Relaxed point defects in Ba3Mo2O9 (R-3c)

Each is one defect in a periodic cell, named by the atoms that it adds and removes. Nearby atoms may have rearranged, and its site needn't be the most stable one. Unless it was free, the lattice is the bulk crystal's, which may come from another functional.

P in place of one O atom (Ba12Mo8O35P, charge -1), loosely relaxed in r2SCAN:
56
Lattice="-5.0657 -8.774 0 -10.1313 0 0 0 -5.8493 -9.2916" pbc="T T T"
Mo -5.149 -8.755 -8.955
O -5.921 -10.222 -8.246
O -5.948 -7.369 -8.158
O -8.494 -5.806 -8.217
O -5.88 -13.252 -8.105
Ba -13.478 -11.702 -8.138
O -8.648 -11.719 -8.054
O -10.886 -10.43 -8.082
Ba -8.489 -8.843 -8.128
O -3.538 -8.797 -8.141
O -10.985 -7.266 -8.1
Ba -3.391 -5.798 -8.059
O -10.857 -13.008 -8.043
Mo -10.067 -5.891 -7.349
Mo -10.138 -11.723 -6.592
O -9.292 -7.224 -6.059
Ba -6.698 -11.744 -5.99
O -9.339 -10.292 -5.86
O -1.45 -5.899 -5.873
O -9.349 -4.616 -5.925
O -11.766 -11.715 -5.842
O -4.239 -10.21 -5.754
O -6.678 -8.816 -5.79
Ba -11.77 -8.705 -5.809
O -4.248 -7.383 -5.76
Ba -6.822 -5.881 -5.849
O -4.231 -4.334 -5.818
Mo -5.066 -8.803 -5
Mo -10.13 -5.824 -4.377
O -10.88 -7.346 -3.663
O -8.42 -5.899 -3.683
Ba -8.414 -8.726 -3.573
O -5.812 -7.475 -3.554
O -5.787 -10.003 -3.537
O -13.69 -8.767 -3.526
Ba -3.452 -5.963 -3.542
Ba -8.321 -2.847 -3.503
O -5.815 -4.305 -3.389
O -3.425 -2.767 -3.396
O -10.931 -10.283 -3.32
P -11.024 -4.248 -3.271
Mo -4.992 -2.918 -2.598
Mo -5.076 -8.776 -2.066
O -6.705 -8.756 -1.303
O -4.282 -7.344 -1.321
O -9.33 -1.395 -1.286
Ba -11.786 -8.781 -1.199
Ba -6.759 -5.824 -1.243
O -4.305 -4.172 -1.156
O -6.571 -2.924 -1.123
O -4.348 -1.615 -1.07
O -9.311 -7.279 -1
O -11.757 -5.924 -0.989
O -9.274 -4.49 -1.001
Ba -1.83 -2.739 -0.871
Mo -10.128 -5.867 -0.249

P in place of one O atom (Ba12Mo8O35P, charge +1), loosely relaxed in r2SCAN:
56
Lattice="-5.0657 -8.774 0 -10.1313 0 0 0 -5.8493 -9.2916" pbc="T T T"
Mo -5.04 -8.858 -8.952
Ba -3.462 -5.826 -8.324
O -10.864 -13.037 -8.238
O -8.65 -11.749 -8.207
O -10.903 -10.479 -8.233
O -5.854 -10.266 -8.184
Ba -8.391 -8.947 -8.216
O -3.42 -8.799 -8.192
O -10.759 -7.492 -8.183
O -5.862 -7.448 -8.197
Ba -13.493 -11.796 -8.124
O -8.405 -5.782 -8.008
O -5.989 -13.457 -7.751
Mo -10.05 -6.138 -7.313
Mo -10.078 -11.761 -6.745
O -11.717 -11.734 -5.994
O -9.297 -10.326 -5.976
Ba -11.806 -8.986 -5.932
O -4.295 -4.392 -5.945
Ba -6.741 -11.554 -5.769
O -9.297 -7.107 -5.844
Ba -6.691 -5.873 -5.842
O -4.266 -7.327 -5.653
O -9.192 -4.404 -5.673
O -4.229 -10.154 -5.646
O -6.65 -8.744 -5.643
P -1.736 -5.952 -5.647
Mo -5.016 -8.733 -4.874
Mo -9.905 -5.472 -4.38
O -11.36 -6.833 -4.226
O -8.405 -6.012 -3.554
Ba -8.391 -8.725 -3.525
O -10.908 -10.166 -3.394
O -5.844 -10.017 -3.407
O -13.729 -8.747 -3.393
O -5.805 -7.454 -3.382
O -10.706 -4.235 -3.425
O -5.914 -4.213 -3.357
O -3.447 -2.913 -3.403
Ba -8.362 -2.701 -3.38
Ba -3.578 -5.842 -3.232
Mo -5.053 -2.814 -2.619
Mo -5.13 -8.772 -1.934
O -6.752 -8.792 -1.171
O -9.412 -7.278 -1.207
O -11.805 -5.859 -1.195
Ba -6.791 -5.788 -1.206
Ba -1.732 -2.935 -1.166
O -9.327 -1.39 -1.196
O -4.342 -7.376 -1.109
O -9.295 -4.49 -1.116
O -4.338 -4.201 -1.14
O -6.555 -2.9 -1.13
O -4.317 -1.649 -1.146
Ba -11.862 -8.85 -1.033
Mo -10.198 -5.87 -0.4

P in place of one O atom (Ba12Mo8O35P, charge +3), loosely relaxed in r2SCAN:
56
Lattice="-5.0657 -8.774 0 -10.1313 0 0 0 -5.8493 -9.2916" pbc="T T T"
Mo -5.187 -8.699 -8.918
O -10.89 -10.36 -8.267
O -10.892 -12.99 -8.209
Ba -13.525 -11.569 -8.169
O -8.703 -11.525 -8.213
O -5.942 -10.146 -8.18
Ba -8.527 -8.688 -8.201
O -6.017 -7.309 -8.154
O -8.577 -5.733 -8.179
Ba -3.409 -5.743 -8.16
O -5.969 -13.126 -8.077
O -3.591 -8.692 -8.066
O -10.996 -7.126 -7.848
Mo -10.101 -5.645 -7.285
Mo -10.011 -11.561 -6.702
O -11.688 -11.604 -6.046
O -4.186 -4.22 -5.968
Ba -6.692 -11.644 -5.922
O -9.306 -10.156 -5.893
O -9.236 -7.096 -5.867
Ba -6.756 -5.732 -5.942
O -9.306 -4.53 -5.892
Ba -11.768 -8.722 -5.824
O -4.253 -7.223 -5.756
O -4.219 -10.122 -5.684
O -6.642 -8.859 -5.659
O -1.387 -5.712 -5.578
Mo -4.992 -8.652 -5.044
Mo -9.948 -6.109 -4.412
Ba -8.123 -2.887 -3.72
O -8.388 -5.89 -3.562
O -13.865 -8.874 -3.466
O -5.892 -7.855 -3.476
O -10.841 -7.394 -3.532
Ba -3.336 -5.824 -3.487
O -10.866 -10.358 -3.351
Ba -8.427 -8.871 -3.414
O -5.753 -4.397 -3.386
O -3.376 -2.902 -3.362
O -0.59 -2.727 -3.366
P -10.769 -4.227 -2.938
Mo -4.964 -2.994 -2.578
Mo -4.993 -8.673 -1.892
O -9.877 -4.371 -1.576
O -6.663 -8.828 -1.261
Ba -11.763 -8.886 -1.224
O -4.312 -7.229 -1.189
O -11.879 -6.023 -1.162
O -9.292 -1.341 -1.215
O -9.283 -7.123 -1.106
Ba -6.825 -5.729 -1.135
O -4.294 -4.142 -1.086
O -6.58 -2.955 -1.124
O -4.373 -1.586 -1.071
Ba -1.872 -2.679 -0.743
Mo -10.342 -5.948 -0.286

P in place of one O atom (Ba12Mo8O35P, atomic moments summing to 0.9 μB), loosely relaxed in r2SCAN:
56
Lattice="-5.0657 -8.774 0 -10.1313 0 0 0 -5.8493 -9.2916" pbc="T T T"
Mo -5.194 -8.743 -8.949
O -8.575 -5.806 -8.253
Ba -13.494 -11.633 -8.168
O -8.675 -11.594 -8.179
O -10.898 -10.379 -8.18
O -5.948 -10.183 -8.19
Ba -8.529 -8.781 -8.169
O -5.989 -7.338 -8.181
O -10.882 -13.029 -8.113
O -3.575 -8.757 -8.143
Ba -3.404 -5.772 -8.104
O -5.943 -13.158 -7.987
O -11.091 -7.128 -7.899
Mo -10.054 -5.749 -7.291
Mo -10.057 -11.63 -6.691
O -9.324 -7.192 -6.001
O -11.703 -11.646 -5.945
O -9.279 -10.235 -5.887
Ba -6.73 -5.794 -5.863
O -9.247 -4.609 -5.91
O -4.191 -4.267 -5.925
Ba -6.686 -11.678 -5.791
Ba -11.81 -8.754 -5.813
O -6.662 -8.735 -5.785
O -4.235 -10.145 -5.714
O -4.193 -7.33 -5.727
O -1.401 -5.696 -5.542
Mo -5.07 -8.716 -4.979
Mo -10 -6.087 -4.384
O -10.726 -7.558 -3.61
O -8.368 -5.983 -3.63
Ba -8.283 -2.807 -3.621
O -5.773 -10.017 -3.533
Ba -8.339 -8.875 -3.476
O -13.662 -8.765 -3.462
O -5.784 -7.491 -3.535
O -10.917 -10.373 -3.35
Ba -3.405 -5.955 -3.428
O -5.824 -4.371 -3.398
O -3.406 -2.906 -3.402
P -10.778 -4.442 -2.977
Mo -4.991 -2.992 -2.603
Mo -5.055 -8.825 -2.038
O -9.824 -4.453 -1.577
O -6.695 -8.811 -1.278
O -4.357 -7.368 -1.267
Ba -11.792 -8.831 -1.235
Ba -6.772 -5.847 -1.175
O -9.331 -1.445 -1.239
O -9.236 -7.228 -1.074
O -11.941 -5.997 -1.055
O -4.333 -4.195 -1.13
O -6.605 -2.978 -1.125
O -4.379 -1.635 -1.106
Ba -1.84 -2.748 -0.821
Mo -10.269 -5.992 -0.296

P in place of one O atom (Ba12Mo8O35P, charge +2, atomic moments summing to 0.9 μB), loosely relaxed in r2SCAN:
56
Lattice="-5.0657 -8.774 0 -10.1313 0 0 0 -5.8493 -9.2916" pbc="T T T"
Mo -5.191 -8.699 -8.906
O -10.868 -12.999 -8.171
Ba -13.474 -11.584 -8.175
O -8.664 -11.554 -8.181
O -10.888 -10.344 -8.231
O -5.94 -10.153 -8.174
Ba -8.547 -8.725 -8.209
O -8.573 -5.76 -8.197
Ba -3.416 -5.724 -8.159
O -5.955 -13.133 -8.094
O -3.594 -8.687 -8.057
O -6.029 -7.32 -8.135
O -11.002 -7.13 -7.858
Mo -10.092 -5.654 -7.297
Mo -10.033 -11.595 -6.725
O -11.697 -11.623 -6.011
Ba -6.719 -11.637 -5.96
Ba -6.754 -5.732 -5.956
O -9.315 -10.177 -5.907
O -9.256 -7.097 -5.873
O -9.285 -4.536 -5.919
O -4.194 -4.232 -5.94
Ba -11.741 -8.741 -5.831
O -4.204 -10.118 -5.691
O -6.635 -8.863 -5.659
O -4.248 -7.223 -5.739
O -1.387 -5.687 -5.6
Mo -4.984 -8.659 -5.041
Mo -9.966 -6.077 -4.416
Ba -8.122 -2.883 -3.713
O -8.389 -5.902 -3.582
O -13.867 -8.881 -3.463
O -5.899 -7.874 -3.47
O -10.864 -7.386 -3.542
Ba -8.449 -8.861 -3.421
Ba -3.307 -5.813 -3.442
O -5.758 -4.392 -3.368
O -0.609 -2.667 -3.417
O -10.882 -10.345 -3.327
O -3.388 -2.888 -3.34
P -10.767 -4.183 -3.01
Mo -4.979 -2.983 -2.561
Mo -5.003 -8.701 -1.892
O -9.856 -4.322 -1.673
O -6.67 -8.875 -1.266
Ba -11.749 -8.822 -1.175
O -4.338 -7.249 -1.188
O -9.279 -1.355 -1.216
O -9.214 -7.146 -1.108
O -11.953 -5.938 -1.102
Ba -6.819 -5.736 -1.12
O -4.307 -4.136 -1.073
O -6.59 -2.955 -1.111
O -4.382 -1.586 -1.051
Ba -1.875 -2.732 -0.739
Mo -10.296 -5.934 -0.341

Hf in place of one Mo atom (Ba12HfMo7O36), loosely relaxed in r2SCAN:
56
Lattice="-5.0657 -8.774 0 -10.1313 0 0 0 -5.8493 -9.2916" pbc="T T T"
Mo -5.056 -8.914 -8.973
O -10.809 -13.057 -8.16
O -8.663 -11.687 -8.219
O -10.931 -10.515 -8.198
O -5.855 -10.346 -8.228
Ba -8.435 -8.915 -8.234
O -3.447 -8.897 -8.194
O -5.847 -7.515 -8.187
Ba -3.468 -5.904 -8.207
O -8.238 -5.815 -8.159
Ba -13.408 -11.796 -8.116
O -10.892 -7.578 -8.144
O -6.365 -13.427 -7.408
Hf -9.952 -6.1 -7.352
Mo -10.093 -11.734 -6.713
O -1.59 -5.509 -6.176
O -9.282 -10.3 -5.973
O -11.717 -11.695 -5.931
Ba -11.761 -8.8 -5.926
Ba -6.732 -5.854 -5.892
O -4.243 -4.34 -5.907
O -9.346 -7.154 -5.768
O -9.286 -4.57 -5.768
Ba -6.761 -11.536 -5.667
O -6.628 -8.695 -5.665
O -4.164 -7.32 -5.704
O -4.241 -10.139 -5.63
Mo -4.997 -8.683 -4.898
Mo -9.996 -5.668 -4.386
O -11.139 -6.997 -3.94
O -10.885 -4.318 -3.608
Ba -8.42 -8.705 -3.508
O -8.505 -5.869 -3.456
O -10.924 -10.214 -3.384
O -5.849 -9.983 -3.422
O -13.729 -8.717 -3.408
O -5.791 -7.417 -3.442
Ba -3.375 -5.849 -3.389
O -5.89 -4.25 -3.405
O -3.438 -2.878 -3.415
Ba -8.416 -2.777 -3.444
Mo -5.048 -2.859 -2.635
Mo -5.121 -8.758 -1.96
Ba -6.761 -5.776 -1.264
O -6.739 -8.744 -1.175
O -9.37 -7.301 -1.156
O -4.329 -4.237 -1.192
O -6.571 -2.96 -1.151
O -9.332 -1.376 -1.228
Ba -11.829 -8.853 -1.053
O -4.374 -7.333 -1.139
O -11.789 -5.912 -1.115
O -9.354 -4.469 -1.145
Ba -1.713 -2.917 -1.087
O -4.329 -1.688 -1.134
Mo -10.148 -5.885 -0.37

Hf in place of one Mo atom (Ba12HfMo7O36, charge -1, atomic moments summing to 0.8 μB), loosely relaxed in r2SCAN:
56
Lattice="-5.0657 -8.774 0 -10.1313 0 0 0 -5.8493 -9.2916" pbc="T T T"
Mo -5.058 -8.768 -8.97
Ba -13.502 -11.734 -8.159
O -5.935 -10.125 -8.2
Ba -8.486 -8.771 -8.156
O -3.443 -8.843 -8.192
O -5.805 -7.335 -8.2
O -10.846 -13.003 -8.127
O -5.961 -13.041 -8.116
O -8.667 -11.684 -8.123
O -10.897 -10.452 -8.129
O -10.996 -7.433 -8.119
O -8.339 -5.843 -8.095
Ba -3.353 -5.794 -8.145
Hf -10.182 -5.837 -7.318
Mo -10.138 -11.687 -6.652
O -11.763 -11.711 -5.894
Ba -6.727 -11.749 -5.877
O -9.335 -10.268 -5.896
Ba -11.816 -8.711 -5.878
Ba -6.773 -5.861 -5.868
O -4.251 -4.32 -5.893
O -4.26 -10.203 -5.752
O -6.691 -8.771 -5.76
O -4.239 -7.379 -5.763
O -9.339 -7.135 -5.744
O -1.52 -5.851 -5.745
O -9.331 -4.558 -5.75
Mo -5.064 -8.781 -4.998
Mo -10.129 -5.855 -4.31
O -10.918 -4.424 -3.562
O -5.802 -10.061 -3.528
O -13.708 -8.779 -3.534
Ba -8.395 -8.784 -3.506
O -5.8 -7.498 -3.539
O -10.937 -7.269 -3.549
O -8.508 -5.859 -3.526
Ba -3.386 -5.886 -3.529
Ba -8.446 -2.888 -3.503
O -10.938 -10.301 -3.391
O -5.863 -4.337 -3.391
O -3.439 -2.92 -3.39
Mo -5.06 -2.93 -2.624
Mo -5.057 -8.776 -2.065
O -6.682 -8.773 -1.302
O -4.247 -7.364 -1.312
O -9.308 -1.407 -1.298
O -6.549 -2.9 -1.15
Ba -11.813 -8.823 -1.098
O -9.318 -7.252 -1.065
O -11.765 -5.856 -1.079
Ba -6.711 -5.83 -1.093
O -9.324 -4.435 -1.064
O -4.336 -4.218 -1.144
Ba -1.724 -2.891 -1.093
O -4.297 -1.645 -1.145
Mo -10.142 -5.845 -0.316

Hf in place of one Mo atom (Ba24HfMo15O72, charge -2), loosely relaxed in r2SCAN:
112
Lattice="0 11.6987 4.6458 10.1313 -5.8493 4.6458 10.1313 5.8493 -4.6458" pbc="T T T"
Hf 10.133 5.849 -2.706
Ba 8.495 3.017 -1.253
Ba 13.405 5.845 -1.253
Ba 8.5 8.682 -1.253
O 5.878 1.506 -1.11
O 16.013 1.52 -1.1
O 3.446 2.921 -1.1
O 13.578 2.922 -1.13
O 5.876 4.329 -1.13
O 16.022 4.334 -1.11
O 10.899 4.521 -1.114
O 8.6 5.849 -1.115
O 10.901 7.175 -1.112
O 10.946 10.295 -1.13
O 8.5 11.706 -1.11
O 10.942 13.104 -1.101
Mo 5.08 2.923 -0.35
Mo 15.194 2.934 -0.35
Mo 10.127 11.688 -0.35
Mo 10.135 5.849 0.27
O 1.805 0.005 1.147
Ba 6.747 0.036 1.127
Ba 16.948 0.048 1.123
O 4.369 1.649 1.134
O 19.359 1.559 1.146
O 14.442 1.651 1.124
Ba 1.702 2.847 1.122
O 6.571 2.942 1.121
Ba 11.849 2.957 1.083
O 16.654 2.957 1.134
O 4.344 4.217 1.124
O 14.433 4.217 1.121
O 9.323 4.442 1.087
Ba 6.773 5.81 1.082
Ba 16.862 5.823 1.127
O 11.757 5.85 1.089
O 9.318 7.253 1.088
Ba 11.781 8.781 1.083
O 9.397 10.388 1.121
Ba 6.792 11.689 1.126
O 11.615 11.679 1.123
O 9.378 12.941 1.134
Ba 11.752 14.651 1.122
O 9.237 15.983 1.145
O 9.331 -1.424 1.225
O 11.762 -0.013 1.214
O 9.32 1.386 1.203
O 4.244 7.37 1.215
O 14.405 7.375 1.203
O 6.677 8.784 1.203
O 16.833 8.789 1.224
O 4.236 10.18 1.226
O 14.395 10.189 1.215
Mo 10.135 -0.01 1.98
Mo 5.059 8.777 1.98
Mo 15.207 8.779 1.98
Mo 5.079 2.934 2.597
Mo 15.185 2.93 2.597
Mo 10.135 11.684 2.597
Ba 13.472 -0.01 3.445
O 10.887 1.296 3.438
O 5.91 1.535 3.364
O 15.99 1.521 3.362
O 3.456 2.94 3.363
Ba 8.481 2.892 3.409
O 13.556 2.932 3.362
O 5.895 4.343 3.362
O 15.98 4.348 3.364
Ba 3.39 5.886 3.444
Ba 13.519 5.894 3.411
O 5.814 7.472 3.439
Ba 8.399 8.758 3.411
O 13.698 8.777 3.439
O 10.948 10.272 3.361
O 8.509 11.664 3.365
Ba 13.537 11.669 3.444
O 10.952 13.085 3.362
O 10.881 -1.276 3.469
O 8.654 0.018 3.45
O 10.946 4.433 3.515
O 8.501 5.853 3.515
O 10.953 7.26 3.514
O 15.922 7.482 3.451
O 3.589 8.763 3.469
O 5.824 10.044 3.451
O 15.93 10.058 3.469
Ba 8.496 -2.922 3.571
Ba 18.547 8.816 3.572
Ba 3.356 11.651 3.571
Mo 10.133 5.849 4.262
Mo 10.147 0.03 4.931
Mo 5.087 8.747 4.932
Mo 15.166 8.77 4.932
O 9.296 -1.332 5.712
O 11.772 0.031 5.692
O 9.345 1.455 5.673
O 9.389 4.567 5.729
O 11.616 5.846 5.728
O 9.396 7.134 5.729
O 4.276 7.338 5.692
O 14.332 7.364 5.673
O 6.722 8.728 5.673
O 16.771 8.714 5.712
O 4.332 10.165 5.713
O 14.352 10.177 5.692
Ba 11.799 2.986 5.759
Ba 6.821 5.839 5.759
Ba 11.781 8.723 5.759
Mo 10.133 5.849 7.204
O 10.95 4.44 7.954
O 8.505 5.847 7.955
O 10.946 7.259 7.954

As in place of one O atom (AsBa12Mo8O35, charge -1), loosely relaxed in r2SCAN:
56
Lattice="-5.0657 -8.774 0 -10.1313 0 0 0 -5.8493 -9.2916" pbc="T T T"
Mo -5.165 -8.747 -8.952
O -5.921 -10.231 -8.257
O -8.494 -5.811 -8.226
O -5.887 -13.256 -8.127
Ba -13.472 -11.692 -8.148
O -10.887 -10.435 -8.078
Ba -8.498 -8.838 -8.125
O -3.554 -8.804 -8.131
O -5.964 -7.372 -8.145
O -10.97 -7.275 -8.084
O -10.852 -13.014 -8.034
O -8.647 -11.722 -8.045
Ba -3.399 -5.797 -8.045
Mo -10.063 -5.876 -7.354
Mo -10.138 -11.723 -6.586
Ba -6.695 -11.736 -6.021
O -9.288 -7.219 -6.046
O -9.343 -10.29 -5.858
Ba -6.82 -5.888 -5.851
O -1.448 -5.9 -5.883
O -9.345 -4.618 -5.943
O -11.769 -11.716 -5.84
O -4.238 -10.216 -5.758
O -6.678 -8.825 -5.795
Ba -11.769 -8.709 -5.808
O -4.25 -7.386 -5.766
O -4.23 -4.333 -5.811
Mo -5.067 -8.809 -5.005
Mo -10.116 -5.848 -4.389
O -10.877 -7.359 -3.667
O -8.408 -5.91 -3.69
Ba -8.411 -8.738 -3.577
O -5.811 -7.474 -3.559
Ba -3.462 -5.981 -3.554
O -5.786 -9.994 -3.54
O -13.686 -8.77 -3.534
Ba -8.294 -2.836 -3.512
O -5.814 -4.302 -3.398
O -3.429 -2.75 -3.403
O -10.926 -10.282 -3.302
As -11.042 -4.203 -3.24
Mo -4.982 -2.928 -2.594
Mo -5.073 -8.779 -2.071
O -6.701 -8.757 -1.303
O -4.278 -7.346 -1.328
Ba -6.76 -5.832 -1.254
O -9.328 -1.397 -1.289
Ba -11.785 -8.78 -1.203
O -4.301 -4.169 -1.164
O -6.573 -2.93 -1.118
O -4.351 -1.616 -1.051
O -9.303 -7.289 -0.992
O -11.749 -5.937 -0.985
O -9.265 -4.503 -0.993
Ba -1.842 -2.714 -0.831
Mo -10.122 -5.878 -0.242

As in place of one O atom (AsBa12Mo8O35, charge +1), loosely relaxed in r2SCAN:
56
Lattice="-5.0657 -8.774 0 -10.1313 0 0 0 -5.8493 -9.2916" pbc="T T T"
Mo -5.044 -8.857 -8.957
Ba -3.489 -5.824 -8.375
O -10.863 -13.029 -8.243
O -8.652 -11.747 -8.209
O -10.899 -10.469 -8.213
O -5.854 -10.264 -8.183
Ba -8.384 -8.94 -8.205
O -3.425 -8.787 -8.195
O -10.746 -7.48 -8.192
O -5.871 -7.443 -8.216
Ba -13.487 -11.781 -8.108
O -8.392 -5.755 -8.029
O -6.009 -13.464 -7.739
Mo -10.017 -6.135 -7.327
Mo -10.074 -11.76 -6.741
O -11.71 -11.752 -5.979
O -9.288 -10.332 -5.961
O -4.29 -4.399 -5.962
Ba -11.791 -9.006 -5.912
O -9.282 -7.129 -5.882
Ba -6.728 -11.522 -5.764
Ba -6.699 -5.865 -5.829
O -4.225 -10.15 -5.658
O -4.295 -7.318 -5.664
As -1.832 -5.928 -5.683
O -9.222 -4.439 -5.676
O -6.653 -8.744 -5.647
Mo -5.015 -8.728 -4.881
Mo -9.915 -5.489 -4.34
O -11.28 -6.878 -4.12
O -8.388 -6.005 -3.551
Ba -8.397 -8.728 -3.539
O -10.906 -10.177 -3.407
O -5.841 -10.022 -3.414
O -13.729 -8.741 -3.406
O -5.804 -7.458 -3.381
O -10.692 -4.222 -3.408
O -5.903 -4.229 -3.361
O -3.442 -2.923 -3.402
Ba -8.36 -2.713 -3.389
Ba -3.575 -5.859 -3.193
Mo -5.052 -2.823 -2.627
Mo -5.143 -8.779 -1.94
O -6.764 -8.797 -1.178
O -9.425 -7.261 -1.225
O -11.82 -5.837 -1.171
Ba -6.792 -5.794 -1.191
Ba -1.731 -2.929 -1.161
O -4.319 -1.647 -1.161
O -9.327 -1.393 -1.212
Ba -11.867 -8.842 -1.072
O -4.352 -7.388 -1.103
O -9.303 -4.477 -1.103
O -4.335 -4.201 -1.134
O -6.553 -2.907 -1.143
Mo -10.204 -5.86 -0.393

As in place of one O atom (AsBa12Mo8O35, charge +3), loosely relaxed in r2SCAN:
56
Lattice="-5.0657 -8.774 0 -10.1313 0 0 0 -5.8493 -9.2916" pbc="T T T"
Mo -5.222 -8.752 -8.971
O -10.992 -12.93 -8.403
Ba -13.542 -11.609 -8.3
O -8.663 -11.565 -8.344
O -6.008 -10.15 -8.192
O -3.599 -8.765 -8.151
Ba -8.529 -8.655 -8.197
O -5.98 -7.302 -8.224
O -10.891 -10.383 -8.135
Ba -3.445 -5.908 -8.098
O -5.998 -13.077 -7.976
O -8.615 -5.676 -7.983
O -11.045 -7.104 -7.889
Mo -10.212 -5.651 -7.216
Mo -10.245 -11.498 -6.683
O -4.317 -4.234 -6.215
O -11.816 -11.684 -5.909
O -9.346 -10.248 -5.853
O -9.272 -7.264 -5.911
Ba -6.718 -5.82 -5.858
Ba -6.796 -11.649 -5.794
Ba -11.941 -8.721 -5.786
O -4.287 -10.186 -5.731
O -6.724 -8.79 -5.724
O -4.288 -7.367 -5.741
O -1.421 -5.877 -5.586
O -9.442 -4.631 -5.64
Mo -5.113 -8.787 -4.966
Mo -9.871 -6.296 -4.453
O -8.364 -6.043 -3.558
Ba -3.482 -5.973 -3.579
Ba -8.306 -2.807 -3.566
O -5.761 -10.06 -3.477
O -13.655 -8.785 -3.5
O -10.799 -7.48 -3.527
O -5.761 -7.506 -3.489
O -10.87 -10.386 -3.402
Ba -8.27 -8.973 -3.382
O -5.811 -4.375 -3.434
O -3.362 -3.014 -3.417
As -10.8 -4.61 -2.637
Mo -4.967 -3.007 -2.628
Mo -4.995 -8.774 -2.013
O -11.648 -5.7 -1.392
O -9.433 -4.47 -1.385
Ba -11.784 -8.874 -1.288
O -4.183 -7.352 -1.271
O -6.612 -8.728 -1.212
O -9.258 -7.298 -1.187
Ba -6.678 -5.815 -1.248
O -6.571 -2.941 -1.169
O -9.28 -1.403 -1.216
O -4.349 -4.214 -1.127
O -4.329 -1.641 -1.147
Ba -1.842 -2.62 -0.768
Mo -10.011 -6.03 -0.261

As in place of one O atom (AsBa12Mo8O35, atomic moments summing to 0.6 μB), loosely relaxed in r2SCAN:
56
Lattice="-5.0657 -8.774 0 -10.1313 0 0 0 -5.8493 -9.2916" pbc="T T T"
Mo -5.174 -8.736 -8.957
Ba -13.461 -11.649 -8.177
O -5.932 -10.203 -8.236
Ba -8.526 -8.804 -8.161
O -5.966 -7.345 -8.167
O -8.528 -5.828 -8.224
O -5.924 -13.2 -8.124
O -10.86 -12.995 -8.051
O -8.659 -11.681 -8.102
O -10.903 -10.413 -8.115
O -3.562 -8.782 -8.131
O -10.979 -7.224 -7.988
Ba -3.42 -5.791 -8.05
Mo -10.078 -5.771 -7.352
Mo -10.139 -11.697 -6.616
Ba -6.72 -11.681 -6.003
O -9.321 -7.172 -5.953
O -9.32 -4.612 -5.961
O -11.764 -11.675 -5.858
O -9.328 -10.269 -5.892
Ba -6.796 -5.861 -5.855
O -6.692 -8.79 -5.796
Ba -11.81 -8.741 -5.829
O -4.252 -7.364 -5.758
O -1.449 -5.832 -5.785
O -4.234 -4.306 -5.846
O -4.257 -10.189 -5.747
Mo -5.087 -8.777 -5
Mo -10.066 -6.024 -4.423
O -5.806 -7.473 -3.552
O -10.833 -7.449 -3.62
O -8.442 -5.939 -3.637
O -5.794 -9.992 -3.541
O -13.679 -8.771 -3.518
Ba -8.367 -8.842 -3.513
Ba -3.458 -5.982 -3.539
Ba -8.266 -2.797 -3.541
O -5.823 -4.338 -3.397
O -3.383 -2.885 -3.419
O -10.863 -10.329 -3.319
As -10.979 -4.239 -3.232
Mo -4.955 -2.984 -2.598
Mo -5.058 -8.791 -2.062
O -6.685 -8.77 -1.289
O -4.284 -7.355 -1.31
O -9.327 -1.414 -1.273
Ba -11.777 -8.808 -1.219
Ba -6.754 -5.83 -1.22
O -9.369 -4.489 -1.107
O -4.302 -4.197 -1.149
O -6.565 -2.942 -1.127
O -4.329 -1.643 -1.08
O -9.306 -7.291 -1.014
O -11.766 -5.978 -1.008
Ba -1.812 -2.712 -0.791
Mo -10.136 -5.887 -0.271

As in place of one O atom (AsBa12Mo8O35, charge +2, atomic moments summing to 0.9 μB), loosely relaxed in r2SCAN:
56
Lattice="-5.0657 -8.774 0 -10.1313 0 0 0 -5.8493 -9.2916" pbc="T T T"
Mo -5.205 -8.744 -8.944
Ba -13.475 -11.626 -8.322
O -10.919 -12.96 -8.21
O -8.651 -11.641 -8.206
O -10.89 -10.384 -8.24
O -5.99 -10.146 -8.171
Ba -8.533 -8.727 -8.19
O -5.963 -7.307 -8.185
O -3.573 -8.772 -8.147
Ba -3.474 -5.807 -8.098
O -5.957 -13.071 -7.992
O -8.601 -5.719 -8.046
O -11.063 -7.088 -7.898
Mo -10.177 -5.655 -7.239
Mo -10.175 -11.654 -6.7
O -11.803 -11.672 -5.97
O -9.35 -10.274 -5.95
O -4.285 -4.294 -5.966
Ba -11.923 -8.784 -5.87
O -9.294 -7.276 -5.943
Ba -6.757 -5.836 -5.867
Ba -6.78 -11.641 -5.822
O -4.275 -7.382 -5.752
O -4.29 -10.189 -5.726
O -6.727 -8.781 -5.724
O -9.411 -4.658 -5.693
O -1.423 -5.872 -5.59
Mo -5.113 -8.781 -4.965
Mo -9.922 -6.339 -4.462
O -8.396 -6.106 -3.584
Ba -3.487 -5.961 -3.605
Ba -8.28 -2.777 -3.581
O -5.777 -10.036 -3.481
O -13.664 -8.786 -3.492
O -10.848 -7.508 -3.53
O -5.753 -7.482 -3.502
O -10.872 -10.369 -3.364
Ba -8.279 -8.974 -3.366
O -5.859 -4.354 -3.395
O -3.38 -3.006 -3.401
As -10.781 -4.555 -2.727
Mo -4.977 -3.005 -2.598
Mo -4.987 -8.755 -2.018
O -11.688 -5.58 -1.481
O -9.396 -4.44 -1.499
O -4.173 -7.339 -1.269
Ba -11.769 -8.84 -1.214
O -6.615 -8.698 -1.23
Ba -6.738 -5.81 -1.207
O -9.298 -1.39 -1.213
O -9.352 -7.29 -1.134
O -4.373 -4.213 -1.114
O -6.578 -2.912 -1.126
O -4.321 -1.643 -1.125
Ba -1.822 -2.622 -0.779
Mo -10.062 -5.923 -0.283
